Relaxed surfaces of SbV7O20 (P1)

Miller indices refer to the conventional cell with roughly a = 5.3 Å, b = 10.5 Å, c = 7.3 Å, alpha = 69.2°, beta = 111.0°, gamma = 91.9°. A slab's termination, or an adsorbate's site, needn't be the most stable one. Unless it was free, the lattice is the bulk crystal's, which may come from another functional.

A (021) slab (60 O, 3 Sb and 21 V atoms), relaxed in r2SCAN+rVV10 with the first 32 atoms held:
84
Lattice="5.3024 0 0 0.4437 13.8229 0 0 0 29.3124" pbc="T T F"
O 0.381 4.268 12.06
O 3.175 11.217 12.11
O 0.621 6.927 12.285
O 3.618 13.77 12.372
O 4.111 8.739 12.921
O 1.144 1.756 13.048
O 2.638 5.246 13.002
O 5.532 12.195 13.091
O 3.771 2.527 13.176
O 1.356 9.332 13.154
V 2.958 9.984 13.189
V 5.394 3.096 13.254
V 0.318 7.86 13.537
Sb 2.752 1.038 13.958
V 2.94 5.969 14.497
O 4.489 6.662 14.51
O 1.767 7.173 14.62
V 0.557 12.797 14.634
O 2.177 13.365 14.72
O 0.432 3.746 14.767
O 3.353 10.573 14.764
O 4.346 0.301 14.872
O 5.299 8.969 15.417
O 2.332 2.156 15.523
O 2.728 4.74 15.73
O 5.602 11.578 15.773
V 4.462 10.11 16.145
V 1.536 3.545 16.323
O 0.123 2.208 16.941
O 3.076 9.083 16.891
O 3.315 11.741 17.115
O 0.567 4.761 17.202
O 3.391 2.594 6.365
O 0.515 6.211 7.188
O 3.876 13.034 7.591
V 2.98 3.095 7.794
O 1.299 3.612 7.766
O 0.373 0.717 8.049
O 3.941 4.486 8.208
V 0.331 5.027 8.206
O 1.556 11.039 8.152
O 2.884 7.362 8.277
O 4.32 10.45 8.379
V 3.167 11.699 8.459
V 4.326 0.315 8.75
O 3.335 1.72 8.927
Sb 0.612 9.934 9.477
V 3.293 7.832 9.723
O 5.053 8.271 9.736
O 0.804 5.542 9.807
O 3.19 12.313 9.982
O 2.276 9.253 10.161
O 5.291 13.572 10.402
O 2.663 3.886 10.679
O 3.014 6.554 10.823
O 5.445 11.055 10.903
V 1.87 5.132 11.21
V 4.506 12.499 11.561
O 3.506 0.392 17.735
O 1.407 13.52 17.657
O 5.288 10.058 17.837
O 3.831 6.58 17.865
O 1.133 7.339 17.864
V 5.104 0.954 17.966
O 2.469 3.196 17.964
V 2.741 7.886 18.022
V 2.94 12.764 18.307
Sb 5.466 5.845 18.742
V 5.629 10.896 19.296
O 1.919 11.438 19.274
O 4.569 12.175 19.304
V 2.825 3.845 19.479
O 5.299 1.489 19.603
O 4.466 4.372 19.559
O 1.815 5.224 19.627
O 2.953 8.499 19.622
O 2.701 13.768 20.076
O 5.136 6.925 20.327
V 1.403 1.209 20.736
O 2.46 2.734 20.71
O 5.321 9.82 20.673
V 4.309 8.382 20.819
O 0.925 0.857 22.196
O 3.767 8.23 22.28

A (021) slab (60 O, 3 Sb and 21 V atoms), relaxed in r2SCAN+rVV10 with the first 32 atoms held:
84
Lattice="5.3024 0 0 0.4437 13.8229 0 0 0 29.3642" pbc="T T F"
O 2.604 4.154 12.11
O 5.384 11.165 12.216
O 0.477 13.749 12.423
O 2.907 6.764 12.467
V 1.767 5.295 12.838
V 4.587 12.554 13.016
O 0.381 4.268 13.584
O 3.175 11.217 13.634
O 0.621 6.927 13.809
O 3.618 13.77 13.895
O 4.111 8.739 14.445
O 2.638 5.246 14.525
O 1.144 1.756 14.571
O 5.532 12.195 14.614
O 3.771 2.527 14.7
O 1.356 9.332 14.677
V 2.958 9.984 14.713
V 5.394 3.096 14.777
V 0.318 7.86 15.061
Sb 2.752 1.038 15.481
V 2.94 5.969 16.021
O 4.489 6.662 16.034
O 1.767 7.173 16.143
V 0.557 12.797 16.157
O 2.177 13.365 16.243
O 0.432 3.746 16.291
O 3.353 10.573 16.287
O 4.346 0.301 16.395
O 5.299 8.969 16.941
O 2.332 2.156 17.046
O 2.728 4.74 17.254
O 5.602 11.578 17.297
O 4.712 1.057 6.885
O 2.245 7.79 7.099
O 0.673 12.489 7.371
V 5.19 13.729 7.979
V 1.666 7.603 8.538
O 0.583 6.182 8.622
O 3.509 13.089 8.679
O 3.195 1.962 9.016
O 0.863 9.042 9.062
O 0.291 0.435 9.645
O 1.413 3.764 9.723
O 4.005 4.422 9.815
O 2.988 7.398 9.759
O 4.133 10.648 9.826
V 0.299 4.993 9.867
O 1.496 11.554 9.945
V 3.15 12.054 9.938
V 3.04 2.845 10.291
Sb 0.495 10.068 10.688
V 0.398 1.082 11.17
O 4.511 2.321 11.282
O 1.939 1.768 11.372
O 0.66 5.706 11.401
V 3.221 7.996 11.364
O 3.544 12.77 11.438
O 4.837 8.529 11.497
O 2.115 9.279 11.564
V 4.482 10.09 17.715
V 1.523 3.53 17.785
O 3.004 8.923 18.298
O 0.565 4.968 18.54
O 3.124 11.593 18.891
O 0.705 2.484 19.037
O 5.217 9.906 19.323
O 2.92 3.648 19.361
O 3.911 6.757 19.812
V 2.843 8.172 19.78
O 2.217 0.262 19.963
O 1.191 7.557 20.049
Sb 0.281 5.876 20.144
V 2.563 12.324 20.223
V 1.284 1.646 20.489
O 0.936 11.898 20.6
V 2.985 4.028 20.943
O 3.273 9.289 20.9
V 4.925 10.649 20.934
O 5.296 1.145 21.236
O 1.815 5.254 21.224
O 4.601 4.625 21.315
O 3.651 11.846 21.493
O 2.311 2.588 21.671
O 5.578 9.815 22.089

A (010) slab (40 O, 2 Sb and 14 V atoms), relaxed in r2SCAN+rVV10 with the first 36 atoms held:
56
Lattice="5.3024 0 0 -2.6079 6.8198 0 0 0 36.4709" pbc="T T F"
O 4.018 0.948 11.915
O 1.437 0.51 12.201
O 0.024 3.905 12.166
V 5.191 0.012 12.682
V -0.266 3.923 13.839
O 3.414 3.466 14.187
O 4.979 0.017 14.423
O 0.075 5.453 14.447
O 0.786 2.831 14.643
O 2.818 1.075 15.447
V 1.179 6.414 15.688
Sb 2.395 2.969 15.793
O 1.975 4.866 16.107
O 3.989 3.095 16.961
O 4.731 0.473 17.07
O -0.234 5.907 17.071
O 1.376 2.452 17.391
V -0.244 1.99 17.733
V -0.451 5.801 18.706
O 3.25 5.316 19.142
O 2.552 0.512 19.4
O -0.501 1.937 19.4
O 0.703 4.733 19.398
O 2.514 3.002 20.233
V 2.212 4.548 20.456
V 3.661 1.164 20.703
O 1.89 6.662 20.997
O -1.642 4.83 21.706
O -0.771 2.324 21.929
O 2.275 0.967 21.957
O 1.08 4.391 21.991
V -0.468 3.893 22.472
V 1.985 0.984 23.63
O 0.362 0.528 23.978
O -0.681 3.899 24.213
O 0.429 6.712 24.434
O 0.085 1.961 7.33
V -0.015 2.027 8.895
O 3.647 1.601 9.403
O 0.59 3.637 9.452
O 1.105 0.888 9.606
O 0.385 6.009 10.37
V 2.612 0.737 10.588
V 1.315 4.105 10.995
O 2.249 2.828 11.242
O 2.371 5.309 11.88
O 2.276 2.497 24.237
O 2.337 4.852 25.306
V 3.535 3.542 25.515
Sb 4.621 0.005 25.614
O 4.065 1.919 25.936
O 0.937 0.235 26.652
O -1.016 4.312 26.872
O 1.047 6.332 27.235
V -0.629 5.948 27.541
O -0.912 5.98 29.083
